Relaxed structures from a DFT study of an O vacancy near the interface of Al2O3 on 4H-SiC(0001)

They can include metastable forms and reference structures, such as a clean host or a free molecule. Learned potentials proposed many of the starting structures, and made any amorphous part.

A periodic cell (Al50C75H4O80Si75, charge +1, net moment 1 μB), relaxed in r2SCAN:
284
Lattice="11.0974 0 0 -0.4268 11.0892 0 0.2194 0.2714 24.2736" pbc="T T T"
C 8.193 0.789 0.131
C 10.324 3.081 0.188
C 7.311 3.733 0.215
C 4.293 4.409 0.176
C 6.525 6.655 0.225
C 3.49 7.446 0.234
C 0.474 8.175 0.164
C 5.621 9.608 0.225
C 2.654 10.296 0.197
C 0.069 0.048 0.28
C 5.187 1.477 0.281
C 2.222 2.268 0.331
C 8.734 8.915 0.274
C 1.3 5.206 0.373
C 9.475 5.967 0.425
Si 6.498 0.251 0.817
Si 8.607 2.518 0.792
Si 5.609 3.226 0.837
Si 4.781 6.149 0.77
Si 1.746 6.976 0.848
Si 6.905 8.398 0.836
Si 3.489 0.931 0.857
Si 0.454 1.862 0.881
Si 7.746 5.43 0.91
Si 3.942 9.162 0.922
Si 0.961 9.86 0.854
Si 8.981 10.71 0.927
Si 2.646 4.002 0.988
Si 9.956 7.679 0.993
Si 10.716 4.723 1.056
C 6.478 0.276 2.731
C 8.608 2.505 2.725
C 5.608 3.236 2.74
C 4.755 6.194 2.701
C 6.927 8.415 2.737
C 3.476 1.008 2.751
C 0.492 1.779 2.764
C 2.623 3.991 2.83
C 7.744 5.449 2.791
C 1.773 6.945 2.756
C 9.904 7.683 2.84
C 3.919 9.148 2.79
C 0.915 9.896 2.755
C 9.022 10.649 2.785
C 10.726 4.718 2.882
Si 1.773 0.527 3.393
Si 9.872 1.293 3.409
Si 6.898 2.005 3.37
Si 3.916 2.736 3.402
Si 9.005 4.214 3.44
Si 6.029 4.961 3.389
Si 3.063 5.727 3.407
Si 8.179 7.177 3.418
Si 5.202 7.911 3.379
Si 2.202 8.667 3.408
Si 10.315 9.418 3.423
Si 7.313 10.142 3.403
Si 4.344 10.878 3.397
Si 0.92 3.49 3.459
Si 0.081 6.455 3.459
C 1.767 0.533 5.288
C 9.877 1.284 5.301
C 6.891 2.009 5.277
C 3.908 2.747 5.295
C 0.919 3.487 5.33
C 9.015 4.225 5.323
C 6.029 4.971 5.287
C 3.055 5.718 5.3
C 0.071 6.45 5.333
C 8.172 7.188 5.307
C 5.191 7.919 5.282
C 2.196 8.664 5.301
C 10.307 9.417 5.307
C 7.315 10.14 5.293
C 4.332 10.883 5.289
Si 6.462 0.285 5.919
Si 3.476 1.024 5.919
Si 0.49 1.761 5.937
Si 8.585 2.504 5.937
Si 5.617 3.245 5.918
Si 2.632 3.986 5.932
Si 10.728 4.722 5.949
Si 7.736 5.464 5.934
Si 4.761 6.204 5.931
Si 1.777 6.942 5.947
Si 9.878 7.689 5.937
Si 6.888 8.417 5.933
Si 3.909 9.156 5.922
Si 0.918 9.898 5.93
Si 9.02 10.644 5.927
C 6.453 0.283 7.804
C 3.472 1.03 7.803
C 0.489 1.762 7.819
C 8.579 2.505 7.824
C 5.617 3.255 7.808
C 2.625 3.987 7.819
C 10.726 4.722 7.83
C 7.742 5.472 7.816
C 4.757 6.207 7.821
C 1.77 6.936 7.831
C 9.874 7.692 7.813
C 6.88 8.421 7.819
C 3.9 9.161 7.817
C 0.918 9.892 7.815
C 9.015 10.646 7.81
Si 8.147 0.776 8.447
Si 5.183 1.527 8.429
Si 2.2 2.261 8.446
Si 10.291 2.989 8.444
Si 4.335 4.481 8.447
Si 8.586 8.92 8.45
Si 2.62 10.399 8.45
Si 10.731 11.12 8.439
Si 7.317 3.763 8.468
Si 1.338 5.209 8.462
Si 9.447 5.972 8.456
Si 6.466 6.694 8.468
Si 3.475 7.437 8.46
Si 0.483 8.165 8.456
Si 5.604 9.651 8.467
C 8.124 0.773 10.345
C 5.179 1.542 10.301
C 10.275 2.978 10.327
C 4.329 4.477 10.344
C 9.459 5.99 10.331
C 8.576 8.93 10.328
C 10.73 11.11 10.324
C 2.2 2.269 10.357
C 7.323 3.785 10.392
C 1.329 5.194 10.369
C 6.469 6.693 10.357
C 3.462 7.435 10.361
C 0.487 8.155 10.353
C 5.588 9.65 10.379
C 2.615 10.413 10.353
Si 0.478 1.754 10.91
Si 8.56 2.493 10.912
Si 5.617 3.255 10.94
Si 2.624 3.992 10.95
Si 0.913 9.879 10.949
Si 9.001 10.649 10.919
Si 6.409 0.292 10.988
Si 3.489 1.054 10.954
Si 10.692 4.716 10.961
Si 4.765 6.208 10.958
Si 1.756 6.909 10.967
Si 9.859 7.714 10.97
Si 6.874 8.415 11.007
Si 3.88 9.158 10.967
Si 7.788 5.532 11.053
H 0.5 1.716 12.389
O 10.575 4.649 12.548
H 4.726 6.178 12.451
O 6.191 0.371 12.626
O 3.619 1.14 12.633
O 8.448 2.428 12.581
O 5.588 3.174 12.614
O 2.756 4.008 12.632
O 1.841 6.862 12.634
O 9.74 7.898 12.625
O 6.9 8.285 12.608
O 3.748 9.258 12.625
O 0.901 9.701 12.596
O 9.081 10.737 12.558
O 8.006 5.7 12.691
Al 4.256 10.847 13.491
Al 3.97 2.877 13.572
Al 8.105 7.439 13.568
Al 2.027 8.499 13.647
Al 6.886 2.334 13.746
Al 9.33 4.114 13.676
Al 10.158 9.446 13.68
Al 9.559 1.059 13.771
Al 2.552 5.441 13.911
O 10.307 2.636 14.204
O 10.501 11.134 14.416
O 7.952 1.029 14.634
O 7.701 3.767 14.589
O 8.678 8.93 14.618
O 2.719 10.181 14.602
O 5.083 1.908 14.651
O 3.903 4.384 14.726
O 2.902 7.109 14.721
O 0.459 8.704 14.72
Al 1.128 11.119 14.834
O 2.059 1.745 14.86
O 1.25 4.601 14.963
Al 0.714 2.85 15.072
O 9.719 5.241 15.085
O 5.166 10.443 15.141
O 7.586 6.849 15.267
Al 7.863 5.142 15.717
Al 6.661 11.212 15.823
Al 0.112 5.542 15.958
Al 3.832 9.629 16.059
Al 8.1 8.419 16.214
Al 4.683 1.387 16.28
Al 4.393 4.392 16.408
Al 2.871 7.191 16.472
Al 0.386 8.643 16.504
O 0.648 10.678 16.581
O 11.059 2.426 16.699
O 6.171 4.401 16.729
O 0.989 6.904 16.662
O 2.287 8.884 16.797
O 6.333 1.401 16.918
O 4.523 8.064 16.892
O 7.337 10.044 16.96
O 9.708 8.515 17.079
O 3.486 11.09 17.077
O 3.984 2.779 17.17
O 3.252 5.568 17.242
O 8.749 5.049 17.336
Al 0.292 0.91 17.524
O 0.249 4.787 17.635
Al 6.818 2.987 17.669
Al 9.949 3.599 17.694
O 7.229 7.513 17.783
O 8.486 2.563 17.943
Al 1.97 10.367 17.881
Al 1.825 5.29 18.324
Al 5.566 7.861 18.317
Al 8.517 6.447 18.37
O 10.109 0.224 18.502
O 1.872 0.979 18.468
Al 3.181 2.16 18.618
O 0.541 9.157 18.624
Al 7.117 10.37 18.748
Al 9.86 9.039 18.83
O 2.255 3.652 19.11
O 5.567 9.534 19.069
O 10.398 2.865 19.29
O 6.11 3.535 19.345
O 9.777 7.223 19.342
O 2.861 9.577 19.309
Al 9.156 1.507 19.386
O 7.334 0.89 19.572
O 4.492 1.166 19.583
O 1.807 6.578 19.643
O 5.153 6.64 19.705
O 8.32 9.45 19.659
O 7.959 5.609 19.809
Al 1.624 8.377 19.777
Al 4.251 10.467 19.831
Al 0.795 3.206 20.037
Al 6.287 5.22 20.004
Al 5.926 2.105 20.43
Al 9.362 6.322 20.894
O 1.239 1.879 21.017
O 9.674 1.05 21.149
O 0.56 4.523 21.11
O 10.488 9.673 21.137
Al 8.637 9.313 21.447
Al 0.336 0.345 21.493
O 4.379 2.72 21.506
Al 1.459 6.056 21.48
Al 4.344 7.046 21.51
O 1.768 8.43 21.549
O 4.377 10.241 21.603
O 3.342 5.6 21.7
O 10.9 6.889 21.715
O 8.31 7.514 21.694
Al 2.833 1.652 21.807
O 7.214 2.369 21.785
O 6.375 5.217 21.84
O 1.885 11.055 21.795
O 5.792 7.972 21.878
O 9.171 4.756 22.012
O 7.278 10.404 21.974
Al 8.343 0.975 22.362
Al 7.607 3.99 22.524
Al 0.044 8.498 22.484
Al 5.774 9.654 22.548
Al 3.915 4.118 22.628
Al 6.955 6.854 22.57
Al 2.816 9.737 22.558
Al 10.8 4.322 22.707
O 3.622 8.044 23.035
O 2.608 2.823 23.148
O 11.17 0.425 23.213
O 1.19 5.333 23.221
O 9.373 9.176 23.18
H 5.416 1.74 23.458
H 9.731 6.305 23.611

A periodic cell (Al50C75H4O80Si75), relaxed in r2SCAN:
284
Lattice="11.0974 0 0 -0.4268 11.0892 0 0.2194 0.2714 24.2736" pbc="T T T"
C 8.2 0.782 0.135
C 10.336 3.085 0.2
C 7.317 3.726 0.218
C 4.295 4.411 0.177
C 6.513 6.643 0.226
C 0.467 8.186 0.173
C 5.618 9.602 0.23
C 2.648 10.302 0.203
C 0.059 0.093 0.309
C 5.192 1.475 0.284
C 2.233 2.285 0.34
C 3.484 7.449 0.253
C 8.695 8.904 0.295
C 1.301 5.216 0.382
C 9.473 5.964 0.429
Si 6.511 0.247 0.812
Si 8.621 2.505 0.786
Si 5.613 3.224 0.834
Si 4.778 6.147 0.773
Si 6.916 8.384 0.824
Si 0.932 9.889 0.84
Si 3.49 0.937 0.853
Si 0.469 1.833 0.873
Si 7.745 5.424 0.906
Si 1.734 6.986 0.855
Si 3.939 9.17 0.925
Si 9.019 10.673 0.895
Si 2.646 4.006 0.988
Si 9.935 7.684 0.987
Si 10.715 4.721 1.059
C 6.48 0.274 2.731
C 8.612 2.504 2.726
C 5.61 3.236 2.741
C 4.754 6.195 2.707
C 6.922 8.41 2.737
C 3.478 1.011 2.753
C 0.5 1.792 2.775
C 2.625 3.997 2.834
C 7.744 5.447 2.793
C 1.77 6.95 2.764
C 9.901 7.684 2.842
C 3.917 9.151 2.794
C 0.912 9.902 2.755
C 9.023 10.646 2.784
C 10.728 4.722 2.888
Si 1.769 0.534 3.389
Si 9.88 1.285 3.397
Si 6.903 2.003 3.364
Si 3.916 2.739 3.399
Si 9.007 4.212 3.436
Si 6.029 4.962 3.387
Si 3.061 5.731 3.406
Si 8.177 7.179 3.414
Si 5.203 7.915 3.376
Si 2.197 8.676 3.404
Si 10.312 9.423 3.418
Si 7.322 10.14 3.393
Si 4.346 10.881 3.393
Si 0.92 3.489 3.459
Si 0.077 6.458 3.458
C 1.768 0.536 5.292
C 9.877 1.284 5.3
C 6.892 2.01 5.277
C 3.908 2.749 5.297
C 0.92 3.492 5.336
C 9.016 4.226 5.324
C 6.029 4.973 5.289
C 3.055 5.721 5.304
C 0.07 6.453 5.337
C 8.171 7.188 5.309
C 5.19 7.921 5.284
C 2.195 8.668 5.303
C 10.307 9.418 5.309
C 7.314 10.14 5.292
C 4.332 10.886 5.29
Si 6.464 0.285 5.913
Si 3.475 1.026 5.915
Si 0.49 1.763 5.932
Si 8.587 2.503 5.931
Si 5.617 3.246 5.914
Si 2.631 3.989 5.93
Si 10.729 4.724 5.947
Si 7.737 5.465 5.931
Si 4.761 6.206 5.929
Si 1.776 6.946 5.944
Si 9.878 7.691 5.934
Si 6.888 8.419 5.929
Si 3.908 9.159 5.918
Si 0.917 9.901 5.927
Si 9.02 10.646 5.922
C 6.453 0.285 7.804
C 3.472 1.032 7.804
C 0.488 1.764 7.82
C 8.579 2.507 7.824
C 5.617 3.256 7.809
C 2.626 3.989 7.822
C 10.725 4.724 7.832
C 7.742 5.473 7.818
C 4.757 6.209 7.822
C 1.77 6.938 7.832
C 9.873 7.694 7.814
C 6.88 8.423 7.82
C 3.9 9.162 7.818
C 0.917 9.894 7.816
C 9.015 10.648 7.81
Si 8.148 0.778 8.444
Si 5.183 1.528 8.426
Si 2.199 2.263 8.443
Si 10.291 2.99 8.441
Si 4.335 4.482 8.446
Si 8.586 8.921 8.447
Si 2.62 10.401 8.447
Si 10.731 11.122 8.437
Si 7.317 3.764 8.466
Si 1.338 5.212 8.461
Si 9.447 5.974 8.455
Si 6.467 6.696 8.466
Si 3.475 7.439 8.459
Si 0.483 8.167 8.454
Si 5.604 9.653 8.465
C 8.124 0.775 10.344
C 5.178 1.543 10.301
C 10.275 2.979 10.326
C 4.33 4.479 10.346
C 9.459 5.992 10.332
C 8.576 8.931 10.329
C 10.73 11.111 10.325
C 2.2 2.271 10.357
C 7.322 3.786 10.393
C 1.329 5.196 10.37
C 6.468 6.695 10.357
C 3.462 7.437 10.362
C 0.486 8.156 10.354
C 5.589 9.652 10.38
C 2.615 10.414 10.352
Si 0.478 1.756 10.909
Si 8.56 2.494 10.909
Si 5.616 3.255 10.942
Si 2.624 3.993 10.95
Si 0.913 9.88 10.948
Si 9.001 10.65 10.918
Si 6.41 0.295 10.987
Si 3.488 1.054 10.951
Si 10.691 4.717 10.959
Si 4.765 6.21 10.958
Si 1.756 6.911 10.967
Si 9.859 7.716 10.97
Si 6.874 8.417 11.007
Si 3.88 9.161 10.967
Si 7.787 5.534 11.052
H 0.498 1.718 12.387
O 10.573 4.648 12.546
H 4.725 6.179 12.451
O 6.194 0.379 12.626
O 3.617 1.139 12.629
O 8.447 2.426 12.579
O 5.584 3.17 12.618
O 2.755 4.008 12.633
O 1.84 6.865 12.635
O 9.74 7.899 12.626
O 6.902 8.287 12.608
O 3.752 9.261 12.624
O 0.903 9.702 12.596
O 9.079 10.736 12.558
O 8.005 5.702 12.69
Al 4.26 10.852 13.496
Al 3.96 2.867 13.576
Al 8.105 7.439 13.571
Al 2.028 8.501 13.649
Al 6.885 2.327 13.741
Al 9.328 4.113 13.673
Al 10.158 9.446 13.683
Al 9.559 1.058 13.771
Al 2.554 5.439 13.914
O 10.306 2.637 14.201
O 10.503 11.136 14.413
O 7.952 1.026 14.634
O 5.071 1.888 14.649
O 7.698 3.765 14.584
O 8.681 8.928 14.622
O 2.723 10.183 14.599
O 3.902 4.376 14.731
O 2.907 7.107 14.72
O 0.461 8.711 14.722
O 2.059 1.748 14.847
Al 1.129 11.118 14.833
O 1.247 4.603 14.957
Al 0.713 2.851 15.07
O 9.718 5.243 15.076
O 5.178 10.424 15.133
O 7.583 6.847 15.265
Al 7.862 5.14 15.716
Al 6.66 11.208 15.825
Al 0.11 5.545 15.954
Al 3.841 9.622 16.058
Al 8.101 8.418 16.223
Al 4.681 1.391 16.29
Al 4.391 4.391 16.415
Al 2.869 7.19 16.473
Al 0.385 8.648 16.512
O 0.986 6.909 16.648
O 0.651 10.679 16.576
O 11.063 2.426 16.694
O 6.171 4.396 16.728
O 2.292 8.885 16.79
O 6.335 1.405 16.91
O 4.526 8.057 16.894
O 7.335 10.042 16.962
O 9.707 8.517 17.085
O 3.495 11.084 17.067
O 3.982 2.779 17.179
O 3.247 5.567 17.238
O 8.756 5.054 17.326
Al 0.297 0.912 17.527
O 0.251 4.789 17.625
Al 6.817 2.983 17.68
Al 9.954 3.601 17.694
O 7.23 7.51 17.78
O 8.488 2.571 17.94
Al 1.978 10.368 17.877
Al 1.824 5.287 18.329
Al 5.566 7.855 18.326
Al 8.514 6.441 18.373
O 10.105 0.23 18.489
O 1.884 0.978 18.45
Al 3.183 2.162 18.638
O 0.546 9.149 18.61
Al 9.866 9.03 18.849
Al 7.121 10.366 18.757
O 2.254 3.657 19.108
O 5.567 9.531 19.069
O 10.407 2.871 19.284
O 6.103 3.531 19.345
O 9.777 7.212 19.341
O 2.862 9.576 19.302
Al 9.159 1.508 19.386
O 7.333 0.891 19.556
O 4.499 1.159 19.576
O 1.798 6.577 19.632
O 5.157 6.636 19.699
O 8.321 9.443 19.663
O 7.96 5.585 19.798
Al 1.624 8.375 19.778
Al 4.251 10.461 19.841
Al 0.797 3.211 20.048
Al 6.283 5.217 20.012
Al 5.927 2.102 20.44
Al 9.356 6.309 20.9
O 1.265 1.863 20.979
O 9.668 1.057 21.127
O 0.566 4.527 21.12
O 10.494 9.666 21.12
Al 0.329 0.352 21.519
O 4.38 2.71 21.504
Al 1.449 6.08 21.493
Al 4.314 7.064 21.542
O 1.786 8.391 21.544
Al 8.638 9.294 21.463
O 4.38 10.229 21.608
O 3.339 5.6 21.7
O 10.886 6.895 21.717
O 8.278 7.492 21.666
Al 2.824 1.639 21.825
O 7.221 2.361 21.783
O 6.378 5.202 21.84
O 1.896 11.037 21.786
O 5.777 7.967 21.888
O 9.177 4.744 22.009
O 7.284 10.401 21.972
Al 8.371 0.967 22.377
Al 7.614 3.978 22.528
Al 0.004 8.504 22.51
Al 3.912 4.114 22.629
Al 6.942 6.843 22.573
Al 2.811 9.731 22.574
Al 5.781 9.655 22.557
Al 10.807 4.316 22.722
O 2.61 2.832 23.142
O 3.611 8.042 23.053
O 11.169 0.535 23.189
O 1.188 5.349 23.227
O 9.379 9.138 23.161
H 5.422 1.74 23.461
H 9.731 6.297 23.615

A periodic cell (Al50C75H4O80Si75), relaxed in r2SCAN:
284
Lattice="11.0974 0 0 -0.4268 11.0892 0 0.2194 0.2714 24.2736" pbc="T T T"
C 8.155 0.796 0.118
C 10.305 3.084 0.228
C 7.294 3.748 0.21
C 4.262 4.454 0.183
C 6.453 6.665 0.195
C 0.421 8.221 0.191
C 5.562 9.633 0.178
C 0.037 0.095 0.299
C 5.154 1.527 0.317
C 3.411 7.531 0.296
C 8.651 8.914 0.264
C 2.566 10.498 0.314
C 2.194 2.354 0.378
C 1.268 5.247 0.384
C 9.44 5.985 0.42
Si 6.464 0.27 0.802
Si 8.584 2.523 0.79
Si 5.588 3.281 0.843
Si 4.721 6.201 0.766
Si 6.868 8.402 0.786
Si 0.44 1.849 0.884
Si 7.706 5.459 0.883
Si 1.681 7.028 0.866
Si 3.909 9.219 0.918
Si 0.849 9.905 0.893
Si 8.977 10.684 0.856
Si 3.474 1.095 0.993
Si 2.619 4.069 1.006
Si 9.896 7.705 0.98
Si 10.682 4.748 1.056
C 6.452 0.305 2.725
C 8.582 2.527 2.725
C 4.719 6.237 2.708
C 6.888 8.444 2.711
C 3.457 1.073 2.834
C 0.475 1.811 2.78
C 5.586 3.279 2.751
C 7.713 5.481 2.778
C 1.734 6.979 2.776
C 9.868 7.713 2.838
C 3.875 9.218 2.788
C 0.899 9.932 2.782
C 9.006 10.674 2.756
C 2.601 4.037 2.852
C 10.699 4.749 2.886
Si 1.74 0.568 3.422
Si 9.852 1.31 3.395
Si 6.876 2.036 3.366
Si 3.897 2.803 3.441
Si 8.977 4.243 3.43
Si 6.002 5.006 3.387
Si 3.031 5.77 3.418
Si 8.145 7.211 3.403
Si 5.171 7.957 3.364
Si 2.172 8.7 3.417
Si 10.282 9.447 3.42
Si 7.299 10.168 3.377
Si 4.33 10.923 3.42
Si 0.894 3.52 3.463
Si 0.045 6.487 3.462
C 1.748 0.564 5.31
C 9.858 1.309 5.297
C 6.87 2.038 5.277
C 3.891 2.788 5.323
C 0.9 3.518 5.338
C 8.993 4.253 5.318
C 6.009 5.005 5.288
C 3.033 5.752 5.312
C 0.047 6.48 5.338
C 8.147 7.218 5.299
C 5.166 7.957 5.275
C 2.178 8.695 5.31
C 10.287 9.446 5.308
C 7.298 10.169 5.28
C 4.316 10.916 5.306
Si 6.45 0.313 5.919
Si 3.459 1.057 5.932
Si 0.469 1.791 5.941
Si 8.569 2.53 5.93
Si 5.603 3.279 5.924
Si 2.61 4.021 5.944
Si 10.708 4.75 5.948
Si 7.717 5.495 5.928
Si 4.741 6.239 5.929
Si 9.855 7.717 5.933
Si 6.869 8.449 5.922
Si 3.89 9.188 5.928
Si 0.899 9.926 5.936
Si 9.001 10.672 5.923
Si 1.754 6.973 5.951
C 6.443 0.308 7.806
C 3.461 1.055 7.814
C 0.476 1.787 7.824
C 8.568 2.53 7.82
C 5.608 3.281 7.812
C 2.612 4.014 7.829
C 10.712 4.746 7.83
C 7.73 5.498 7.812
C 4.745 6.236 7.82
C 1.755 6.961 7.834
C 9.859 7.717 7.81
C 6.867 8.448 7.813
C 3.887 9.186 7.823
C 0.905 9.916 7.82
C 9.002 10.67 7.809
Si 8.138 0.8 8.447
Si 5.174 1.551 8.432
Si 10.28 3.012 8.443
Si 4.325 4.508 8.448
Si 8.573 8.943 8.447
Si 10.719 11.143 8.442
Si 2.188 2.286 8.452
Si 7.309 3.788 8.463
Si 1.325 5.234 8.466
Si 9.435 5.997 8.452
Si 6.455 6.721 8.464
Si 3.462 7.461 8.462
Si 0.47 8.189 8.457
Si 5.594 9.674 8.467
Si 2.607 10.424 8.457
C 8.12 0.792 10.345
C 5.175 1.561 10.304
C 10.27 2.996 10.324
C 4.327 4.498 10.345
C 9.454 6.009 10.325
C 8.571 8.947 10.326
C 10.726 11.127 10.326
C 2.197 2.289 10.363
C 7.321 3.806 10.381
C 1.325 5.213 10.372
C 6.463 6.715 10.352
C 3.454 7.454 10.361
C 0.481 8.174 10.35
C 5.585 9.667 10.377
C 2.609 10.432 10.363
Si 0.473 1.772 10.912
Si 8.556 2.513 10.908
Si 5.62 3.276 10.933
Si 8.998 10.664 10.92
Si 6.405 0.307 10.988
Si 3.486 1.073 10.963
Si 2.623 4.011 10.954
Si 10.686 4.734 10.954
Si 7.782 5.552 11.046
Si 4.761 6.23 10.958
Si 1.748 6.929 10.972
Si 9.857 7.73 10.966
Si 6.874 8.434 11.012
Si 3.877 9.175 10.967
Si 0.906 9.892 10.958
H 0.503 1.726 12.387
H 4.727 6.201 12.45
O 10.575 4.66 12.538
O 6.189 0.371 12.624
O 3.63 1.158 12.642
O 8.445 2.453 12.572
O 5.609 3.194 12.606
O 2.776 4.016 12.635
O 1.831 6.878 12.634
O 9.754 7.899 12.62
O 6.917 8.303 12.612
O 3.759 9.266 12.622
O 0.894 9.694 12.604
O 9.085 10.739 12.556
O 7.993 5.717 12.676
Al 4.256 10.845 13.495
Al 4.016 2.896 13.566
Al 8.118 7.431 13.568
Al 9.358 4.086 13.672
Al 2.031 8.485 13.672
Al 10.184 9.431 13.693
Al 9.579 1.036 13.775
Al 6.906 2.343 13.752
Al 2.559 5.413 13.934
O 10.334 2.611 14.163
O 10.495 11.113 14.433
O 7.97 1.021 14.615
O 5.13 1.924 14.639
O 7.734 3.759 14.594
O 8.723 8.903 14.628
O 2.735 10.146 14.613
O 3.936 4.378 14.734
O 2.896 7.072 14.722
O 0.495 8.754 14.767
O 2.048 1.668 14.902
Al 1.111 11.041 14.89
O 1.27 4.54 14.958
Al 0.719 2.789 15.078
O 9.76 5.217 15.058
O 7.635 6.821 15.249
O 5.167 10.464 15.151
Al 7.938 5.129 15.727
Al 6.701 11.18 15.799
Al 0.139 5.485 15.968
Al 3.84 9.605 16.073
Al 8.183 8.381 16.235
Al 4.739 1.353 16.255
Al 4.439 4.374 16.421
Al 2.862 7.145 16.481
O 0.988 6.874 16.616
Al 0.403 8.603 16.586
O 0.614 10.635 16.636
O 10.991 2.359 16.664
O 6.224 4.374 16.754
O 4.555 8.003 16.804
O 2.327 8.856 16.84
O 6.397 1.378 16.902
O 7.408 10.015 16.904
O 4.039 2.752 17.14
O 3.489 11.093 17.064
O 9.751 8.47 17.161
O 8.866 5.037 17.325
O 3.253 5.515 17.261
Al 0.259 0.896 17.569
O 0.335 4.691 17.616
Al 6.847 2.948 17.696
O 7.317 7.454 17.718
Al 10.034 3.551 17.75
Al 1.939 10.366 17.909
O 8.525 2.606 18.073
Al 5.643 7.78 18.188
O 1.86 1.022 18.426
Al 1.869 5.143 18.392
Al 8.608 6.426 18.379
Al 3.264 2.087 18.581
O 9.671 11.239 18.563
O 0.65 9.032 18.676
Al 7.193 10.298 18.692
O 5.608 9.476 18.896
Al 9.961 8.985 18.991
O 2.354 3.53 19.189
O 10.601 2.652 19.27
O 2.827 9.843 19.347
Al 9.146 1.466 19.402
O 6.136 3.464 19.352
O 9.818 7.175 19.415
O 4.591 1.181 19.508
O 5.315 6.478 19.468
O 7.381 0.794 19.553
O 8.261 9.291 19.628
O 1.672 6.394 19.668
Al 4.379 10.479 19.661
O 8.068 5.502 19.786
Al 1.937 8.308 19.843
Al 6.396 5.133 19.957
Al 0.987 2.857 20.129
Al 5.891 2.083 20.47
Al 9.392 6.272 20.941
Al 4.192 7.099 20.888
O 10.26 9.667 21.015
O 1.499 1.387 21.056
O 9.597 1.141 21.21
O 0.672 4.188 21.21
Al 1.488 5.822 21.441
Al 8.517 9.174 21.43
O 4.47 10.278 21.433
Al 11.137 0.274 21.499
O 1.461 8.994 21.492
O 4.403 2.613 21.598
O 3.382 5.539 21.596
O 10.99 6.847 21.733
O 8.229 7.387 21.713
O 7.182 2.33 21.794
O 6.401 5.11 21.792
O 5.647 7.88 21.779
O 9.231 4.682 22.015
O 7.24 10.34 21.961
Al 2.964 1.525 22.128
Al 2.985 9.465 22.16
Al 8.23 0.927 22.378
Al 7.636 3.956 22.517
Al 6.782 6.78 22.52
Al -0.006 8.536 22.491
Al 5.727 9.559 22.487
Al 3.944 4.151 22.604
Al 10.826 4.218 22.746
O 0.387 0.341 23.148
O 3.537 8.154 23.148
O 9.342 9.143 23.128
O 2.731 11.052 23.052
O 2.591 2.885 23.182
O 1.198 5.285 23.233
H 5.343 1.794 23.497
H 9.717 6.308 23.607
